Relaxed structures from a DFT study of the reaction Ga (adatom) + In (top layer) → Ga (top layer) + In (adatom) (incorporation of an adatom) on clean InN(11-20)

They can include metastable forms and reference structures, such as a clean host or a free molecule. Learned potentials proposed many of the starting structures, and made any amorphous part.

A slab (GaH16In40N40, net moment 0.9 μB), relaxed in r2SCAN+rVV10 with the first 32 atoms held:
97
Lattice="12.2549 0 0 0 11.4112 0 0 0 22.5" pbc="T T F"
H 4.277 2.294 6
H 10.405 2.294 6
H 1.85 5.147 6
H 7.978 5.147 6
H 4.277 8 6
H 10.405 8 6
H 1.85 10.852 6
H 7.978 10.852 6
H 1.5 2.487 6.607
H 7.627 2.487 6.607
H 4.628 5.34 6.607
H 10.755 5.34 6.607
H 1.5 8.193 6.607
H 7.627 8.193 6.607
H 4.628 11.046 6.607
H 10.755 11.046 6.607
In 1.021 0 7.436
In 7.149 0 7.436
N 1.021 2.165 7.436
N 7.149 2.165 7.436
In 5.106 2.853 7.436
In 11.234 2.853 7.436
N 5.106 5.018 7.436
N 11.234 5.018 7.436
In 1.021 5.706 7.436
In 7.149 5.706 7.436
N 1.021 7.87 7.436
N 7.149 7.87 7.436
In 5.106 8.558 7.436
In 11.234 8.558 7.436
N 5.106 10.723 7.436
N 11.234 10.723 7.436
In 4.051 0.034 9.193
In 10.191 0.041 9.196
N 4.113 2.198 9.231
N 10.249 2.206 9.245
In 2.07 2.892 9.197
In 8.208 2.895 9.181
N 2.015 5.053 9.233
N 8.144 5.053 9.235
In 4.054 5.746 9.196
In 10.191 5.744 9.199
N 4.112 7.907 9.231
N 10.242 7.906 9.232
In 2.069 8.594 9.197
In 8.203 8.596 9.189
N 2.013 10.758 9.231
N 8.148 10.76 9.224
In 1.013 0.045 10.985
In 7.116 0.034 10.952
N 1.071 2.213 10.986
N 7.149 2.204 10.955
In 5.103 2.912 10.976
In 11.281 2.902 10.994
N 5.079 5.073 10.979
N 11.219 5.066 10.97
In 1.016 5.748 10.99
In 7.125 5.763 10.974
N 1.048 7.916 10.972
N 7.166 7.925 10.961
In 5.113 8.597 10.985
In 11.257 8.603 10.979
N 5.072 10.767 10.977
N 11.219 10.772 10.963
In 8.219 2.918 12.66
N 8.184 10.77 12.724
In 4.053 0.033 12.788
In 10.22 0.046 12.773
N 4.121 2.195 12.791
N 10.228 2.212 12.782
In 2.058 2.89 12.822
N 2.046 5.05 12.785
N 8.166 5.058 12.769
In 4.073 5.739 12.809
In 10.214 5.748 12.786
N 4.079 7.9 12.774
N 10.217 7.91 12.761
In 2.045 8.598 12.795
In 8.194 8.599 12.762
N 2.027 10.76 12.78
In 6.99 0.018 14.32
In 6.999 5.932 14.341
In 0.834 0.166 14.364
In 5.269 3.01 14.367
In 11.388 3.022 14.444
In 0.847 5.885 14.355
In 5.231 8.726 14.362
In 11.392 8.731 14.357
N 7.175 7.979 14.545
N 1.048 2.209 14.57
N 7.26 2.152 14.583
N 5.127 5.047 14.564
N 11.193 5.083 14.558
N 1.05 7.931 14.564
N 5.049 10.795 14.581
N 11.166 10.78 14.566
Ga 8.735 2.457 15.73

A slab (GaH16In40N40, net moment 1 μB), relaxed in r2SCAN+rVV10 with the first 32 atoms held:
97
Lattice="12.2549 0 0 0 11.4112 0 0 0 22.5" pbc="T T F"
H 4.277 2.294 6
H 10.405 2.294 6
H 1.85 5.147 6
H 7.978 5.147 6
H 4.277 8 6
H 10.405 8 6
H 1.85 10.852 6
H 7.978 10.852 6
H 1.5 2.487 6.607
H 7.627 2.487 6.607
H 4.628 5.34 6.607
H 10.755 5.34 6.607
H 1.5 8.193 6.607
H 7.627 8.193 6.607
H 4.628 11.046 6.607
H 10.755 11.046 6.607
In 1.021 0 7.436
In 7.149 0 7.436
N 1.021 2.165 7.436
N 7.149 2.165 7.436
In 5.106 2.853 7.436
In 11.234 2.853 7.436
N 5.106 5.018 7.436
N 11.234 5.018 7.436
In 1.021 5.706 7.436
In 7.149 5.706 7.436
N 1.021 7.87 7.436
N 7.149 7.87 7.436
In 5.106 8.558 7.436
In 11.234 8.558 7.436
N 5.106 10.723 7.436
N 11.234 10.723 7.436
In 4.049 0.036 9.195
In 10.196 0.047 9.199
N 4.109 2.197 9.229
N 10.254 2.209 9.243
In 2.064 2.891 9.201
In 8.21 2.883 9.194
N 8.147 5.045 9.23
N 2.006 5.054 9.235
In 4.045 5.745 9.186
In 10.193 5.739 9.201
N 4.108 7.908 9.225
N 10.242 7.903 9.227
In 2.065 8.596 9.198
In 8.208 8.6 9.182
N 2.01 10.759 9.235
N 8.149 10.765 9.228
N 5.079 5.06 10.947
N 7.166 7.919 10.937
In 1.006 0.048 10.991
In 7.123 0.038 10.965
N 1.067 2.214 10.985
N 7.154 2.211 10.975
In 5.1 2.896 10.98
In 11.272 2.901 11.015
N 11.201 5.068 10.98
In 1.001 5.744 10.994
In 7.12 5.754 10.954
N 1.049 7.913 10.969
In 5.119 8.609 10.967
In 11.258 8.597 10.975
N 5.072 10.779 10.979
N 11.215 10.765 10.967
In 8.226 2.912 12.721
N 4.074 7.912 12.74
N 10.225 7.893 12.748
In 8.205 8.566 12.749
N 8.17 10.735 12.743
In 4.05 0.025 12.809
In 10.203 0.049 12.779
N 4.109 2.196 12.808
N 10.224 2.206 12.762
In 2.026 2.887 12.842
N 2.06 5.044 12.77
N 8.11 5.078 12.804
In 10.187 5.729 12.814
In 4.07 5.758 12.758
In 2.046 8.599 12.796
N 2.021 10.764 12.788
Ga 6.93 5.907 14.067
In 6.968 0.103 14.292
In 5.339 3.073 14.292
In 0.823 5.846 14.329
In 5.3 8.657 14.313
In 11.417 8.706 14.334
In 0.808 0.189 14.362
N 5.281 5.118 14.416
N 7.144 7.708 14.388
N 11.193 5.04 14.536
N 11.167 10.746 14.549
N 0.993 2.226 14.565
N 7.251 2.176 14.573
In 11.249 2.938 14.599
N 1.064 7.892 14.551
N 5.089 10.709 14.551
In 8.658 2.678 16.254

A slab (GaH16In40N40, net moment 1 μB), relaxed in r2SCAN+rVV10 with the first 32 atoms held:
97
Lattice="12.2549 0 0 0 11.4112 0 0 0 22.5" pbc="T T F"
H 4.277 2.294 6
H 10.405 2.294 6
H 1.85 5.147 6
H 7.978 5.147 6
H 4.277 8 6
H 10.405 8 6
H 1.85 10.852 6
H 7.978 10.852 6
H 1.5 2.487 6.607
H 7.627 2.487 6.607
H 4.628 5.34 6.607
H 10.755 5.34 6.607
H 1.5 8.193 6.607
H 7.627 8.193 6.607
H 4.628 11.046 6.607
H 10.755 11.046 6.607
In 1.021 0 7.436
In 7.149 0 7.436
N 1.021 2.165 7.436
N 7.149 2.165 7.436
In 5.106 2.853 7.436
In 11.234 2.853 7.436
N 5.106 5.018 7.436
N 11.234 5.018 7.436
In 1.021 5.706 7.436
In 7.149 5.706 7.436
N 1.021 7.87 7.436
N 7.149 7.87 7.436
In 5.106 8.558 7.436
In 11.234 8.558 7.436
N 5.106 10.723 7.436
N 11.234 10.723 7.436
In 4.057 0.035 9.198
In 10.187 0.033 9.196
N 4.112 2.198 9.232
N 10.239 2.198 9.228
In 2.072 2.889 9.196
In 8.198 2.885 9.198
N 8.145 5.05 9.234
N 2.005 5.051 9.233
In 4.045 5.747 9.183
In 10.184 5.754 9.188
N 4.107 7.908 9.225
N 10.252 7.914 9.242
In 2.066 8.598 9.198
In 8.206 8.598 9.189
N 2.015 10.762 9.231
N 8.143 10.762 9.231
N 5.056 5.052 10.95
N 7.155 7.914 10.939
In 1.013 0.048 10.985
In 7.132 0.039 10.983
N 1.057 2.217 10.977
N 7.17 2.213 10.974
In 5.114 2.886 10.987
In 11.259 2.878 10.972
N 11.21 5.049 10.965
In 1.004 5.758 10.979
In 7.096 5.751 10.955
N 1.051 7.921 10.972
In 5.109 8.611 10.976
In 11.263 8.617 11.012
N 5.08 10.78 10.976
N 11.217 10.785 10.968
In 10.148 5.769 12.698
N 4.059 7.912 12.747
In 8.206 8.566 12.746
In 4.084 0.021 12.821
In 10.197 0.012 12.797
N 4.107 2.197 12.802
N 10.205 2.2 12.752
In 2.067 2.875 12.807
In 8.182 2.898 12.789
N 2.015 5.04 12.781
N 8.105 5.073 12.791
In 4.049 5.76 12.762
N 10.238 7.911 12.766
In 2.022 8.621 12.816
N 8.165 10.727 12.759
N 2.046 10.781 12.773
Ga 6.922 5.869 14.087
In 0.813 0.149 14.337
In 6.977 0.149 14.333
In 11.386 2.994 14.329
In 5.354 3.065 14.318
In 0.822 5.929 14.307
In 5.322 8.636 14.315
N 5.251 5.121 14.405
N 7.171 7.675 14.394
N 11.133 5.072 14.548
N 0.998 7.95 14.542
N 5.112 10.676 14.544
N 1.034 2.21 14.555
N 7.217 2.181 14.555
In 11.236 8.665 14.624
N 11.18 10.758 14.552
In 9.816 6.314 15.982

A slab (GaH16In40N40, net moment 1 μB), relaxed in r2SCAN+rVV10 with the first 32 atoms held:
97
Lattice="12.2549 0 0 0 11.4112 0 0 0 22.5" pbc="T T F"
H 4.277 2.294 6
H 10.405 2.294 6
H 1.85 5.147 6
H 7.978 5.147 6
H 4.277 8 6
H 10.405 8 6
H 1.85 10.852 6
H 7.978 10.852 6
H 1.5 2.487 6.607
H 7.627 2.487 6.607
H 4.628 5.34 6.607
H 10.755 5.34 6.607
H 1.5 8.193 6.607
H 7.627 8.193 6.607
H 4.628 11.046 6.607
H 10.755 11.046 6.607
In 1.021 0 7.436
In 7.149 0 7.436
N 1.021 2.165 7.436
N 7.149 2.165 7.436
In 5.106 2.853 7.436
In 11.234 2.853 7.436
N 5.106 5.018 7.436
N 11.234 5.018 7.436
In 1.021 5.706 7.436
In 7.149 5.706 7.436
N 1.021 7.87 7.436
N 7.149 7.87 7.436
In 5.106 8.558 7.436
In 11.234 8.558 7.436
N 5.106 10.723 7.436
N 11.234 10.723 7.436
In 4.055 0.032 9.198
In 10.191 0.041 9.199
N 4.114 2.195 9.23
N 10.245 2.204 9.233
In 2.074 2.884 9.196
In 8.2 2.884 9.198
N 2.011 5.049 9.23
N 8.147 5.047 9.228
In 4.052 5.749 9.186
In 10.184 5.743 9.197
N 4.114 7.913 9.235
N 10.237 7.905 9.225
In 2.074 8.604 9.183
In 8.2 8.604 9.186
N 2.004 10.766 9.246
N 8.148 10.767 9.229
N 5.09 5.049 10.931
N 1.012 7.896 10.937
In 7.151 0.044 10.99
In 1 0.061 11.015
N 1.047 2.227 10.975
N 7.187 2.216 10.982
In 5.13 2.883 10.979
In 11.249 2.902 10.984
N 11.184 5.07 10.99
In 0.987 5.725 10.973
In 7.13 5.748 10.965
N 7.191 7.913 10.952
In 5.15 8.612 10.984
In 11.23 8.614 10.971
N 5.099 10.778 10.96
N 11.209 10.779 10.976
In 4.086 5.752 12.736
N 4.082 7.902 12.723
In 2.079 8.614 12.654
In 4.084 0.014 12.791
In 10.217 0.057 12.81
N 4.115 2.192 12.782
N 10.215 2.22 12.769
In 2.077 2.862 12.802
In 8.187 2.906 12.812
N 2.06 5.043 12.752
N 8.109 5.084 12.817
In 10.163 5.744 12.82
N 10.233 7.901 12.773
In 8.173 8.578 12.796
N 8.189 10.735 12.768
N 2.035 10.766 12.78
Ga 6.914 5.895 14.087
In 6.955 0.136 14.32
In 11.44 3.008 14.332
In 5.351 3.058 14.311
In 0.868 5.852 14.307
In 11.41 8.774 14.307
N 5.25 5.115 14.404
N 7.108 7.697 14.4
N 11.226 5.065 14.544
N 1.105 7.931 14.532
In 5.215 8.576 14.466
N 5.093 10.669 14.511
N 11.24 10.798 14.545
In 0.977 0.121 14.572
N 1.075 2.203 14.557
N 7.206 2.166 14.557
In 2.484 9.186 15.844

A slab (GaH16In40N40, net moment 1 μB), relaxed in r2SCAN+rVV10 with the first 32 atoms held:
97
Lattice="12.2549 0 0 0 11.4112 0 0 0 22.5" pbc="T T F"
H 4.277 2.294 6
H 10.405 2.294 6
H 1.85 5.147 6
H 7.978 5.147 6
H 4.277 8 6
H 10.405 8 6
H 1.85 10.852 6
H 7.978 10.852 6
H 1.5 2.487 6.607
H 7.627 2.487 6.607
H 4.628 5.34 6.607
H 10.755 5.34 6.607
H 1.5 8.193 6.607
H 7.627 8.193 6.607
H 4.628 11.046 6.607
H 10.755 11.046 6.607
In 1.021 0 7.436
In 7.149 0 7.436
N 1.021 2.165 7.436
N 7.149 2.165 7.436
In 5.106 2.853 7.436
In 11.234 2.853 7.436
N 5.106 5.018 7.436
N 11.234 5.018 7.436
In 1.021 5.706 7.436
In 7.149 5.706 7.436
N 1.021 7.87 7.436
N 7.149 7.87 7.436
In 5.106 8.558 7.436
In 11.234 8.558 7.436
N 5.106 10.723 7.436
N 11.234 10.723 7.436
In 4.05 0.045 9.183
In 10.191 0.042 9.197
N 4.121 2.205 9.244
N 10.241 2.204 9.231
In 2.071 2.886 9.199
In 8.198 2.887 9.199
N 2.002 5.049 9.233
N 8.148 5.049 9.228
In 4.043 5.738 9.185
In 10.188 5.742 9.201
N 4.102 7.903 9.22
N 10.242 7.905 9.23
In 2.063 8.601 9.197
In 8.207 8.601 9.184
N 2.008 10.766 9.242
N 8.15 10.763 9.227
N 5.081 5.066 10.939
N 7.179 7.914 10.943
N 5.117 10.756 10.938
In 0.981 0.05 10.999
In 7.161 0.056 10.978
N 1.035 2.216 10.964
N 7.183 2.222 10.984
In 5.131 2.903 11.012
In 11.238 2.901 10.989
N 11.186 5.07 10.992
In 0.99 5.741 10.985
In 7.126 5.748 10.961
N 1.034 7.91 10.96
In 5.134 8.586 10.954
In 11.246 8.602 10.983
N 11.192 10.77 10.98
In 4.057 0.033 12.671
N 4.072 7.906 12.725
In 10.208 0.046 12.817
N 4.12 2.194 12.799
N 10.183 2.208 12.762
In 2.073 2.873 12.778
In 8.155 2.932 12.825
N 2.052 5.041 12.756
N 8.103 5.105 12.814
In 4.077 5.732 12.763
In 10.164 5.746 12.823
N 10.226 7.905 12.773
In 2.047 8.599 12.771
In 8.192 8.56 12.771
N 8.161 10.721 12.775
N 2.037 10.758 12.756
Ga 6.894 5.883 14.087
In 6.981 0.192 14.3
In 11.417 3 14.322
In 0.838 5.86 14.32
In 5.273 8.637 14.311
In 11.43 8.739 14.339
N 5.252 5.092 14.409
N 7.112 7.702 14.399
In 0.95 0.114 14.499
N 1.062 2.204 14.524
N 11.198 5.042 14.547
N 1.072 7.9 14.538
N 5.051 10.726 14.54
N 11.244 10.779 14.548
N 7.179 2.203 14.557
In 5.225 3.013 14.551
In 3.715 0.642 15.833

A slab (GaH16In40N40, net moment 1 μB), relaxed in r2SCAN+rVV10 with the first 32 atoms held:
97
Lattice="12.2549 0 0 0 11.4112 0 0 0 22.5" pbc="T T F"
H 4.277 2.294 6
H 10.405 2.294 6
H 1.85 5.147 6
H 7.978 5.147 6
H 4.277 8 6
H 10.405 8 6
H 1.85 10.852 6
H 7.978 10.852 6
H 1.5 2.487 6.607
H 7.627 2.487 6.607
H 4.628 5.34 6.607
H 10.755 5.34 6.607
H 1.5 8.193 6.607
H 7.627 8.193 6.607
H 4.628 11.046 6.607
H 10.755 11.046 6.607
In 1.021 0 7.436
In 7.149 0 7.436
N 1.021 2.165 7.436
N 7.149 2.165 7.436
In 5.106 2.853 7.436
In 11.234 2.853 7.436
N 5.106 5.018 7.436
N 11.234 5.018 7.436
In 1.021 5.706 7.436
In 7.149 5.706 7.436
N 1.021 7.87 7.436
N 7.149 7.87 7.436
In 5.106 8.558 7.436
In 11.234 8.558 7.436
N 5.106 10.723 7.436
N 11.234 10.723 7.436
In 4.052 0.031 9.194
In 10.19 0.039 9.198
N 4.105 2.194 9.225
N 10.246 2.202 9.234
In 2.064 2.896 9.198
In 8.205 2.885 9.196
N 8.152 5.047 9.225
N 1.998 5.06 9.246
In 10.19 5.746 9.201
In 4.041 5.752 9.172
N 4.115 7.913 9.238
N 10.238 7.908 9.227
In 2.067 8.591 9.198
In 8.201 8.604 9.187
N 2.011 10.756 9.231
N 8.146 10.767 9.23
N 5.114 5.035 10.907
N 7.173 7.921 10.946
In 1.001 0.044 10.979
In 7.143 0.045 10.985
N 1.04 2.213 10.969
N 7.192 2.217 10.983
In 5.136 2.868 10.961
In 11.245 2.9 10.991
N 11.167 5.067 11.002
In 0.965 5.748 11.006
In 7.148 5.761 10.957
N 1.025 7.913 10.956
In 5.132 8.623 10.996
In 11.236 8.603 10.984
N 5.089 10.789 10.968
N 11.205 10.774 10.976
In 4.053 5.762 12.615
N 4.084 7.906 12.746
In 4.079 0.009 12.807
In 10.191 0.038 12.799
N 4.105 2.196 12.767
N 10.215 2.207 12.78
In 2.066 2.883 12.783
In 8.193 2.909 12.811
N 2.049 5.043 12.751
N 8.086 5.085 12.832
N 10.197 7.906 12.761
In 2.054 8.59 12.765
In 8.158 8.584 12.789
N 8.166 10.743 12.77
N 2.044 10.757 12.753
In 10.178 5.754 12.851
Ga 6.907 5.926 14.075
In 6.951 0.149 14.326
In 0.843 0.151 14.333
In 5.324 3.032 14.291
In 11.436 3.03 14.344
In 11.42 8.708 14.32
N 5.197 5.131 14.42
N 7.087 7.715 14.392
N 1.077 2.192 14.545
N 11.259 5.069 14.547
In 0.961 5.822 14.486
N 1.066 7.911 14.522
In 5.18 8.62 14.529
N 5.089 10.698 14.537
N 11.196 10.751 14.548
N 7.189 2.192 14.559
In 3.778 6.282 15.798
